Relaxed structures from a DFT study of these cases:
- an O vacancy with added N near the interface of amorphous HfO2 on amorphous InGa3Zn2O8
- an O vacancy near the interface of amorphous HfO2 on amorphous InGa3Zn2O8

They can include metastable forms and reference structures, such as a clean host or a free molecule. Learned potentials proposed many of the starting structures, and made any amorphous part.

A periodic cell (Ga30Hf40In10NO159Zn20, charge +3, net moment 2 μB), relaxed in r2SCAN:
260
Lattice="11 0 0 0 11 0 0 0 25.96" pbc="T T T"
O 6.361 8.365 0
Ga 0.901 4.908 0.18
O 0.643 1.436 0.493
Ga 1.864 9.395 0.572
O 4.578 5.748 0.738
O 4.448 10.943 0.652
O 0.602 8.071 0.823
O 3.491 8.46 0.908
Zn 4.871 1.855 0.963
O 10.327 5.867 0.959
In 9.72 2.414 1.051
O 7.743 9.944 1.352
O 1.898 5.592 1.644
O 7.278 5.855 1.725
Zn 7.33 0.821 1.803
Zn 7.176 7.954 1.793
In 9.822 9.825 1.897
O 1.045 10.385 1.947
Zn 5.78 4.572 2.018
O 3.25 1.96 2.119
O 6.288 2.618 2.123
Ga 4.611 9.767 2.108
Ga 1.455 1.329 2.212
Zn 2.742 3.848 2.348
Ga 0.553 6.814 2.297
In 3.53 6.802 2.434
O 9.142 7.781 2.373
O 9.369 0.879 2.523
O 8.988 3.696 2.515
O 0.884 3.149 2.602
Ga 9.009 5.567 2.551
O 5.36 8.086 2.804
O 5.856 0.05 3.082
O 1.743 7.868 3.24
O 4.228 4.747 3.292
O 3.391 10.148 3.437
Zn 7.605 2.949 3.573
O 10.705 5.772 3.589
Zn 4.1 0.993 3.683
Ga 1.532 9.706 3.719
O 1.221 0.742 4.094
Ga 0.425 4.141 4.109
O 10.361 9.638 4.061
O 8.285 5.993 4.314
In 9.151 7.9 4.539
In 10.132 0.817 4.559
Ga 6.806 10.602 4.579
O 3.738 6.892 4.661
Ga 5.589 7.8 4.662
O 7.193 8.829 4.73
O 8.112 0.844 5.109
O 10.398 2.952 5.109
O 6.771 3.501 5.143
Ga 3.774 5.015 5.101
O 1.939 4.619 5.154
O 3.74 1.873 5.29
Ga 7.387 5.135 5.635
O 1.737 9.418 5.591
O 5.994 6.33 5.69
Ga 2.85 8.015 5.825
O 5.938 0.145 6.124
In 1.98 1.106 6.081
Zn 5.234 2.699 6.114
O 4.636 8.631 6.299
O 9.858 7.799 6.508
O 10.837 0.303 6.627
Zn 0.076 9.292 6.616
O 4.336 4.37 6.763
Ga 7.543 0.994 6.908
Ga 10.552 3.192 6.927
Zn 1.704 5.032 7.08
O 2.128 7.099 7.221
Ga 4.737 10.27 7.162
O 10.783 4.961 7.338
O 1.255 2.588 7.378
O 8.129 5.18 7.36
Zn 5.793 7.212 7.354
O 3.059 10.934 7.521
O 6.404 2.255 7.642
Ga 9.602 6.356 7.616
O 9.195 2.202 7.737
O 8.304 10.678 8.033
Ga 9.992 0.475 8.361
O 7.25 7.655 8.484
In 7.78 3.54 8.729
Ga 4.397 4.435 8.687
O 0.309 9.771 8.654
O 4.666 6.492 8.761
O 5.638 10.29 8.784
O 2.538 4.909 8.896
Ga 2.901 6.961 8.866
Ga 2.128 10.334 9.004
Ga 7.385 9.364 9.12
Zn 1.935 2.629 9.184
Zn 5.521 1.366 9.278
O 3.997 2.687 9.392
O 10.06 6.903 9.383
O 6.111 4.519 9.675
O 3.234 8.979 9.67
Ga 10.544 8.633 9.981
O 1.988 0.802 10.086
O 7.251 1.87 10.099
In 6.306 6.628 10.211
O 9.963 0.922 10.259
O 1.837 6.878 10.329
O 0.582 3.512 10.356
O 8.861 9.337 10.386
O 8.765 4.152 10.62
Ga 4.764 9.826 10.609
Ga 1.48 5.079 10.782
O 6.34 8.83 10.813
Ga 9.431 5.87 10.855
O 5.015 0.576 11.083
Ga 8.262 0.724 11.106
Zn 0.675 0.171 11.321
O 0.773 9.194 11.285
In 3.746 2.179 11.524
Zn 6.907 3.377 11.492
O 7.99 6.766 11.491
Ga 2.351 8.2 11.554
In 10.167 2.778 11.682
O 2.82 4.155 11.703
O 4.885 6.534 11.759
O 10.942 5.811 11.908
Ga 8.017 8.634 12.094
O 3.836 9.178 12.223
O 8.178 2.12 12.536
Ga 4.157 5.067 12.486
O 7.939 10.597 12.523
O 5.32 3.56 12.616
O 10.971 0.99 12.883
O 2.206 6.869 12.886
O 2.926 1.001 12.995
Zn 5.266 7.921 13.03
O 9.749 8.391 13.07
Hf 0.091 6.954 13.643
O 7.013 8.24 13.649
Zn 9.898 10.23 13.597
N 10.782 3.623 13.739
O 0.997 3.379 13.812
Zn 3.887 10.361 13.762
Hf 7.292 0.947 14.139
Hf 1.529 1.193 14.413
O 4.061 5.327 14.359
Zn 7.874 6.832 14.536
O 1.311 8.435 14.537
O 9.6 5.973 14.638
O 7.188 4.877 14.817
Hf 2.89 7.019 14.804
O 5.688 2.025 14.928
O 4.537 8.162 14.884
O 5.612 10.611 14.918
Hf 5.454 3.99 14.997
O 0.102 10.71 15.097
O 8.444 10.722 15.141
O 8.527 2.297 15.224
O 1.191 5.892 15.199
O 2.72 10.751 15.396
O 2.987 2.384 15.563
Hf 9.094 4.239 15.577
O 0.425 1.972 15.978
Hf 9.717 0.913 16.22
Hf 4.432 0.87 16.259
Hf 5.976 8.921 16.256
O 7.601 7.565 16.393
Hf 1.071 9.428 16.352
O 2.397 7.657 16.742
O 10.622 7.923 16.764
O 10.843 4.241 16.871
O 5.416 4.166 16.972
Hf 0.737 6.219 17.139
Hf 1.768 2.976 17.158
O 8.314 4.629 17.328
O 4.622 9.949 17.403
O 5.241 7.396 17.513
O 5.89 1.302 17.611
O 10.136 10.377 17.57
Hf 6.705 5.882 17.815
Hf 8.902 8.503 17.838
O 7.283 9.781 17.829
O 3.412 1.924 17.977
O 9.353 1.909 17.951
O 2.11 4.86 18.003
O 2.043 10.091 17.98
Hf 3.512 8.256 18.424
O 0.91 1.876 18.647
Hf 5.259 2.975 18.782
Hf 10.048 3.731 18.851
O 10.668 5.796 18.881
O 8.048 6.954 18.874
O 1.541 7.591 19.068
Hf 6.47 0.139 19.289
Hf 10.105 0.527 19.305
Hf 2.662 0.528 19.402
O 5.941 4.944 19.372
O 10.01 8.453 19.575
O 3.735 6.574 19.683
O 6.909 2.229 19.78
O 4.659 1.004 19.999
O 8.701 4.543 20.026
Hf 1.741 5.709 19.977
O 3.412 9.561 20.05
O 8.38 10.877 20.124
O 0.634 3.986 20.315
O 0.761 10.839 20.259
O 4.181 3.498 20.419
O 9.812 2.18 20.521
Hf 9.403 6.471 20.459
Hf 0.794 8.806 20.592
O 6.176 9.818 20.917
O 2.362 1.684 21.148
Hf 4.718 5.398 21.146
Hf 7.692 3.297 21.345
O 0.35 6.805 21.319
O 8.111 7.705 21.412
Hf 0.551 2.375 21.572
O 2.632 5.604 21.764
Hf 8.087 9.655 21.85
O 6.621 4.929 21.923
Hf 4.392 9.095 21.859
Hf 4.237 2.074 22.011
O 5.31 7.221 22.019
O 10.257 9.493 21.967
O 2.296 8.469 22.066
O 9.081 5.533 22.352
O 4.237 0.009 22.517
O 6.267 2.182 22.483
O 4.262 4.02 22.889
Hf 7.23 6.664 22.947
O 8.733 2.813 23.012
Hf 1.677 6.817 23.104
O 0.524 3.518 23.174
O 0.427 0.98 23.27
O 7.208 8.721 23.513
O 8.676 10.793 23.506
Hf 10.661 10.2 23.776
Hf 9.661 4.427 23.935
O 3.205 1.77 24.033
O 0.393 8.27 23.994
O 4.272 8.954 24.018
Hf 7.147 2.19 24.414
O 3.149 6.376 24.408
O 0.347 5.836 24.502
O 5.842 5.965 24.473
O 6.105 0.328 24.639
O 8.592 6.488 24.645
Hf 3.971 10.904 24.561
Hf 1.307 2.193 24.716
Hf 4.183 4.489 24.785
O 1.958 10.413 25.016
O 8.073 3.905 25.14
Hf 7.515 9.978 25.183
O 5.462 3.01 25.39
Hf 10.239 7.4 25.414
Hf 4.679 7.488 25.355
O 2.378 3.843 25.544
O 9.617 9.422 25.512
O 10.719 3.532 25.555
Zn 7.265 5.509 25.818
O 8.22 1.233 25.904

A periodic cell (Ga30Hf40In10NO159Zn20, charge +2, net moment 1 μB), relaxed in r2SCAN:
260
Lattice="11 0 0 0 11 0 0 0 25.96" pbc="T T T"
O 6.361 8.367 0.001
Ga 0.911 4.91 0.17
O 0.654 1.445 0.484
Ga 1.871 9.397 0.562
O 4.587 5.753 0.738
O 4.461 10.945 0.651
O 0.602 8.081 0.824
Zn 4.879 1.86 0.946
O 3.496 8.46 0.903
In 9.73 2.413 1.04
O 10.34 5.871 0.956
O 7.755 9.94 1.349
O 1.911 5.595 1.636
O 7.29 5.857 1.724
Zn 7.341 0.818 1.799
Zn 7.19 7.953 1.786
In 9.835 9.827 1.893
O 1.057 10.391 1.937
Zn 5.787 4.575 2.003
O 3.263 1.966 2.109
O 6.293 2.619 2.114
Ga 4.624 9.765 2.098
Ga 1.466 1.336 2.201
Ga 0.565 6.813 2.291
Zn 2.754 3.854 2.353
In 3.542 6.803 2.427
O 9.154 7.781 2.376
O 9.381 0.881 2.524
O 9.002 3.698 2.503
Ga 9.025 5.569 2.546
O 0.903 3.155 2.61
O 5.375 8.089 2.796
O 5.877 0.047 3.083
O 1.754 7.87 3.237
O 4.247 4.75 3.289
O 3.405 10.149 3.427
Zn 7.614 2.958 3.554
O 10.723 5.771 3.587
Zn 4.123 0.995 3.665
Ga 1.543 9.71 3.708
O 1.236 0.741 4.083
Ga 0.447 4.145 4.124
O 10.379 9.639 4.056
O 8.305 5.987 4.312
In 9.175 7.895 4.539
In 10.152 0.819 4.567
Ga 6.827 10.599 4.581
O 3.757 6.901 4.654
Ga 5.607 7.799 4.651
O 7.213 8.823 4.726
O 8.139 0.827 5.122
O 10.422 2.945 5.114
O 6.792 3.491 5.133
O 1.97 4.639 5.149
Ga 3.806 5.021 5.101
O 3.769 1.862 5.278
Ga 7.409 5.123 5.631
O 1.756 9.434 5.585
O 6.01 6.319 5.671
Ga 2.875 8.031 5.815
O 5.962 0.14 6.127
In 2.01 1.079 6.064
Zn 5.261 2.68 6.111
O 4.664 8.637 6.287
O 9.882 7.796 6.506
O 10.865 0.301 6.649
Zn 0.095 9.295 6.629
O 4.373 4.357 6.754
Ga 7.568 0.974 6.921
Ga 10.603 3.179 6.938
Zn 1.736 5.061 7.082
O 2.158 7.13 7.221
Ga 4.768 10.265 7.175
O 1.325 2.596 7.332
O 10.812 4.968 7.263
Zn 5.857 7.225 7.33
O 8.149 5.165 7.353
O 3.09 10.937 7.524
O 6.431 2.243 7.644
Ga 9.622 6.341 7.606
O 9.246 2.193 7.757
O 8.342 10.66 8.03
Ga 10.006 0.468 8.406
O 7.299 7.647 8.475
In 7.81 3.519 8.738
Ga 4.435 4.439 8.675
O 4.721 6.518 8.729
O 0.331 9.751 8.668
O 5.682 10.278 8.784
O 2.614 4.977 8.877
Ga 2.969 7.029 8.858
Ga 2.149 10.331 9.004
Zn 2.013 2.555 9.136
Ga 7.43 9.353 9.123
Zn 5.545 1.374 9.303
O 4.013 2.703 9.423
O 10.114 6.844 9.371
O 3.279 8.978 9.626
O 6.123 4.503 9.664
Ga 10.59 8.572 9.976
O 1.969 0.777 10.093
O 7.291 1.844 10.095
O 0.611 3.596 10.066
In 6.311 6.606 10.199
O 9.953 0.911 10.326
O 1.876 6.907 10.312
O 8.906 9.253 10.367
O 8.781 4.113 10.579
Ga 4.786 9.814 10.601
Ga 1.529 5.087 10.653
Ga 9.456 5.817 10.847
O 6.369 8.822 10.81
O 4.985 0.569 11.056
Ga 8.249 0.779 11.252
O 0.792 9.153 11.301
Zn 0.637 0.084 11.353
O 7.997 6.705 11.447
In 10.386 2.855 11.52
Zn 6.857 3.362 11.507
In 3.747 2.174 11.591
Ga 2.376 8.172 11.591
O 4.851 6.53 11.725
O 2.703 4.128 11.763
O 10.995 5.759 11.87
Ga 8.04 8.568 12.037
O 3.846 9.174 12.212
Ga 4.043 5.111 12.5
O 7.756 1.998 12.645
O 5.242 3.619 12.61
O 8.096 10.504 12.59
O 0.363 1.339 12.704
O 2.282 6.821 12.901
Zn 5.288 7.889 13.025
O 9.752 8.19 13.045
O 3.079 1.05 13.173
N 9.912 3.636 13.435
Hf 0.15 6.844 13.644
O 7.053 8.176 13.608
Zn 3.849 10.322 13.799
Zn 9.617 9.863 13.901
Hf 7.191 0.892 14.252
Hf 1.47 1.314 14.397
O 10.836 3.295 14.355
O 4.107 5.375 14.378
O 1.302 8.395 14.52
Zn 7.94 6.809 14.56
O 7.236 4.893 14.814
Hf 2.923 7.034 14.848
O 5.593 2.033 14.947
O 9.714 6.039 14.851
O 4.544 8.211 14.861
O 0.007 10.724 14.936
Hf 5.502 4.016 14.951
O 5.562 10.608 14.965
O 1.276 5.825 15.204
O 8.414 2.184 15.321
O 8.344 10.576 15.289
O 2.646 10.776 15.407
Hf 9.208 4.164 15.468
O 2.888 2.491 15.57
Hf 9.674 0.869 16.234
O 0.519 1.713 16.209
Hf 4.357 0.903 16.254
Hf 5.974 8.935 16.301
Hf 1.073 9.498 16.305
O 7.601 7.569 16.399
O 2.369 7.701 16.74
O 10.635 7.973 16.765
O 5.441 4.163 16.941
O 10.886 4.173 16.909
Hf 0.694 6.221 17.101
Hf 1.738 2.977 17.221
O 8.366 4.571 17.342
O 4.588 9.946 17.423
O 5.227 7.387 17.485
O 5.857 1.289 17.6
O 10.133 10.378 17.588
Hf 6.762 5.848 17.76
Hf 8.908 8.508 17.839
O 7.259 9.765 17.879
O 3.4 1.919 17.975
O 9.355 1.893 17.96
O 2.098 4.913 18.011
O 2.007 10.103 17.985
Hf 3.502 8.265 18.415
O 0.927 1.871 18.791
Hf 5.265 2.99 18.751
Hf 9.925 3.766 18.788
O 10.63 5.826 18.846
O 8.054 6.951 18.858
O 1.534 7.606 19.076
Hf 6.457 0.147 19.293
Hf 10.114 0.547 19.322
O 5.939 4.959 19.332
Hf 2.639 0.53 19.417
O 10 8.465 19.585
O 3.741 6.6 19.683
O 6.905 2.242 19.759
O 4.65 1.008 20.007
O 8.656 4.584 20.045
Hf 1.725 5.724 19.955
O 3.391 9.563 20.057
O 8.373 10.896 20.137
O 0.584 4.039 20.307
O 0.753 10.835 20.303
O 4.189 3.506 20.396
O 9.76 2.208 20.528
Hf 9.399 6.487 20.455
Hf 0.795 8.807 20.588
O 6.166 9.821 20.919
Hf 4.724 5.407 21.109
O 2.365 1.697 21.174
Hf 7.696 3.285 21.338
O 0.343 6.816 21.32
O 8.088 7.708 21.398
Hf 0.546 2.422 21.512
O 2.632 5.607 21.743
Hf 8.082 9.659 21.842
O 6.62 4.928 21.911
Hf 4.386 9.093 21.852
Hf 4.241 2.075 21.991
O 5.308 7.222 22.02
O 10.238 9.483 21.973
O 2.296 8.47 22.073
O 9.082 5.554 22.364
O 4.236 0.009 22.515
O 6.274 2.176 22.477
O 4.262 4.018 22.872
Hf 7.228 6.66 22.937
O 8.728 2.821 23.02
Hf 1.679 6.812 23.087
O 0.515 3.523 23.154
O 0.417 0.988 23.26
O 7.213 8.72 23.514
O 8.667 10.803 23.503
Hf 10.654 10.209 23.763
Hf 9.666 4.431 23.929
O 3.213 1.775 24.038
O 0.402 8.277 23.993
O 4.278 8.956 24.016
Hf 7.156 2.192 24.408
O 3.154 6.375 24.398
O 0.351 5.84 24.497
O 5.846 5.962 24.47
O 6.111 0.331 24.639
Hf 3.977 10.909 24.554
Hf 1.306 2.193 24.688
O 8.592 6.5 24.652
Hf 4.184 4.487 24.761
O 1.971 10.418 25.013
O 8.081 3.907 25.146
Hf 7.518 9.976 25.177
Hf 4.683 7.486 25.345
O 5.47 3.017 25.381
Hf 10.247 7.406 25.404
O 10.726 3.536 25.547
O 2.38 3.849 25.524
O 9.621 9.428 25.506
Zn 7.271 5.513 25.814
O 8.225 1.236 25.906

A periodic cell (Ga30Hf40In10NO159Zn20, charge +1), relaxed in r2SCAN:
260
Lattice="11 0 0 0 11 0 0 0 25.96" pbc="T T T"
O 6.297 8.367 0
Ga 0.867 4.841 0.196
O 0.628 1.334 0.377
Ga 1.815 9.357 0.548
O 4.516 5.735 0.725
O 4.292 10.985 0.661
O 0.558 8.034 0.8
O 3.454 8.454 0.909
Zn 4.763 1.89 0.982
O 10.268 5.83 0.951
In 9.735 2.434 1.096
O 7.683 9.958 1.321
Zn 7.273 0.847 1.722
O 1.832 5.507 1.682
O 7.188 5.867 1.706
Zn 7.088 7.968 1.787
In 9.777 9.826 1.831
O 1.025 10.362 1.93
Ga 1.4 1.296 2.127
O 6.214 2.621 2.134
Zn 5.709 4.579 2.064
Ga 4.508 9.77 2.091
O 3.155 2.028 2.173
Ga 0.506 6.777 2.269
O 9.052 7.794 2.332
O 0.588 3.037 2.388
O 9.324 0.864 2.485
Ga 8.901 5.603 2.527
In 3.464 6.771 2.456
O 8.898 3.719 2.559
Zn 2.631 3.842 2.697
O 5.238 8.076 2.854
O 5.774 0.055 3.007
O 1.698 7.857 3.173
O 4.246 4.904 3.369
O 3.337 10.16 3.462
Zn 7.543 2.87 3.611
O 10.591 5.796 3.563
Zn 4.044 1.001 3.691
Ga 1.493 9.674 3.725
Ga 0.172 4.07 3.898
O 10.32 9.65 3.996
O 1.175 0.766 4.06
O 8.173 6.06 4.283
In 10.089 0.807 4.516
In 9.082 7.95 4.488
Ga 6.746 10.646 4.496
O 1.91 4.274 4.572
Ga 5.467 7.871 4.702
O 7.114 8.877 4.7
O 3.485 6.907 4.868
O 8.031 0.954 4.976
O 10.259 2.968 5.057
O 6.618 3.552 5.099
Ga 3.484 5.052 5.152
O 3.695 1.944 5.268
Ga 7.227 5.187 5.547
O 1.654 9.388 5.602
O 5.888 6.418 5.715
O 5.89 0.217 6.027
In 1.912 1.231 6.026
Zn 5.093 2.86 6.139
Ga 2.778 8.064 6.087
O 4.587 8.706 6.344
O 9.79 7.896 6.448
O 10.83 0.343 6.575
Zn 0.031 9.347 6.678
Ga 7.482 1.07 6.806
Ga 10.481 3.38 6.831
O 4.082 4.487 6.824
Ga 4.742 10.376 7.164
O 10.538 5.139 7.306
O 7.952 5.185 7.269
O 1.095 2.644 7.351
Zn 5.706 7.266 7.393
O 3.058 0.088 7.47
O 6.323 2.307 7.58
O 9.134 2.298 7.619
Ga 9.137 6.619 7.606
O 2.047 7.483 7.674
O 8.362 10.749 7.839
Zn 0.951 5.947 8.177
O 7.455 7.635 8.207
Ga 9.983 0.618 8.278
O 5.819 10.367 8.65
In 7.714 3.585 8.657
Ga 4.225 4.672 8.711
O 0.382 9.902 8.702
O 4.579 6.673 8.842
Ga 7.481 9.387 8.862
Ga 2.194 10.429 8.969
Zn 1.771 2.656 9.084
Zn 5.459 1.575 9.189
O 10.223 6.939 9.205
O 3.756 2.922 9.276
Ga 2.903 7.456 9.381
O 6.002 4.582 9.54
O 2.414 5.523 9.509
O 3.492 9.238 9.521
Ga 10.734 8.719 10.042
O 1.915 0.834 10.102
O 7.22 1.98 10.07
O 9.926 1.016 10.154
In 6.322 6.573 10.173
O 8.932 9.335 10.174
O 8.842 4.159 10.432
O 6.43 8.74 10.472
O 0.903 3.367 10.648
Ga 9.57 5.853 10.633
O 1.432 7.917 10.57
Ga 4.921 9.881 10.626
O 4.861 0.704 10.768
Ga 8.264 0.771 11.01
Ga 1.754 4.962 11.191
O 8.145 6.805 11.184
Zn 0.475 0.389 11.33
In 3.347 1.973 11.31
Zn 7.192 3.357 11.53
O 0.055 5.632 11.666
Ga 7.922 8.695 11.704
O 5.029 6.574 11.821
In 10.197 3.008 11.874
O 3.179 3.976 11.935
O 0.045 9.587 11.863
O 7.617 10.547 12.24
O 4.55 9.283 12.318
O 8.306 1.946 12.505
Ga 4.566 4.989 12.5
Ga 1.263 8.135 12.454
O 6.038 3.955 12.845
O 2.109 6.363 12.844
O 0.346 1.529 12.868
O 3.043 0.866 13.001
Zn 5.655 7.939 13.142
O 7.575 8.091 13.426
N 9.67 4.269 13.527
O 10.632 7.7 13.508
Zn 10.079 9.541 13.736
Zn 3.691 10.114 13.709
Hf 0.167 5.785 13.803
Hf 7.378 0.743 14.071
O 2.191 8.654 14.052
O 10.883 3.783 14.343
Hf 1.652 1.213 14.387
O 4.309 5.263 14.368
O 5.758 2.012 14.744
Hf 3.161 6.924 14.719
Zn 8.322 6.859 14.678
O 8.778 10.535 14.805
O 4.902 7.965 14.946
O 0.366 10.573 14.943
Hf 5.759 4.017 14.977
O 5.922 10.578 15.209
O 8.5 2.074 15.275
O 7.387 5.09 15.288
O 1.6 5.73 15.315
O 2.985 2.452 15.463
O 3.007 10.786 15.459
O 9.974 5.992 15.559
Hf 9.234 4.016 15.673
O 0.522 1.834 15.996
Hf 9.859 0.752 16.123
Hf 4.586 1.016 16.121
Hf 1.459 9.386 16.243
O 7.767 7.677 16.347
Hf 6.085 8.867 16.465
O 2.666 7.719 16.598
O 10.92 8.064 16.748
O 5.484 3.988 16.962
O 10.952 4.059 17.001
Hf 0.618 6.143 17.055
Hf 1.824 2.965 17.161
O 10.135 10.339 17.531
O 5.949 1.239 17.587
O 8.429 4.33 17.556
O 5.376 7.22 17.575
Hf 6.853 5.702 17.772
Hf 9.081 8.466 17.789
O 9.473 1.8 17.876
O 3.5 1.897 17.886
O 7.467 9.741 17.851
O 4.862 9.777 17.859
O 2.107 10.112 17.903
O 2.136 4.858 17.984
Hf 3.627 8.105 18.464
O 1.047 1.822 18.659
Hf 5.299 2.895 18.773
O 8.18 6.861 18.775
Hf 9.993 3.645 18.851
O 10.688 5.761 18.863
O 1.614 7.539 18.995
Hf 6.403 10.984 19.227
Hf 10.068 0.428 19.275
Hf 2.664 0.524 19.345
O 6.029 4.842 19.353
O 10.092 8.433 19.56
O 3.786 6.476 19.687
O 6.915 2.126 19.778
Hf 1.746 5.642 19.915
O 4.633 0.943 19.98
O 3.251 9.447 20.096
O 8.347 10.813 20.116
O 8.777 4.516 20.179
O 0.768 10.792 20.198
O 0.659 3.941 20.305
O 4.207 3.446 20.41
O 9.816 2.1 20.465
Hf 9.438 6.468 20.46
Hf 0.927 8.776 20.542
O 6.132 9.743 20.906
O 2.364 1.632 21.143
Hf 4.724 5.329 21.162
Hf 7.638 3.235 21.311
O 0.387 6.783 21.264
O 8.067 7.68 21.346
Hf 0.546 2.324 21.511
O 2.63 5.563 21.736
Hf 8.089 9.623 21.816
O 6.629 4.889 21.944
Hf 4.363 9.046 21.869
O 10.259 9.479 21.929
Hf 4.217 2.018 21.999
O 5.288 7.176 22.009
O 2.278 8.421 22.139
O 9.114 5.645 22.429
O 6.236 2.128 22.496
O 4.227 10.966 22.515
O 4.244 3.973 22.888
Hf 7.222 6.656 22.938
O 8.703 2.795 22.971
O 0.466 3.482 23.12
Hf 1.626 6.743 23.077
O 0.419 0.937 23.215
O 7.181 8.698 23.488
O 8.662 10.751 23.493
Hf 10.657 10.156 23.744
Hf 9.643 4.385 23.897
O 3.169 1.718 24.015
O 0.314 8.198 23.95
O 4.271 8.923 24.013
Hf 7.105 2.189 24.416
O 3.107 6.354 24.392
O 0.31 5.785 24.513
O 5.795 5.952 24.457
Hf 3.922 10.865 24.555
O 6.068 0.302 24.684
Hf 1.263 2.175 24.654
O 8.498 6.539 24.695
Hf 4.138 4.471 24.78
O 1.918 10.297 24.948
O 8.017 3.922 25.078
Hf 7.488 9.947 25.151
O 5.415 2.993 25.395
Hf 10.193 7.358 25.396
Hf 4.633 7.451 25.353
O 10.672 3.491 25.529
O 2.325 3.821 25.467
O 9.6 9.409 25.514
Zn 7.203 5.493 25.807
O 8.206 1.272 25.894
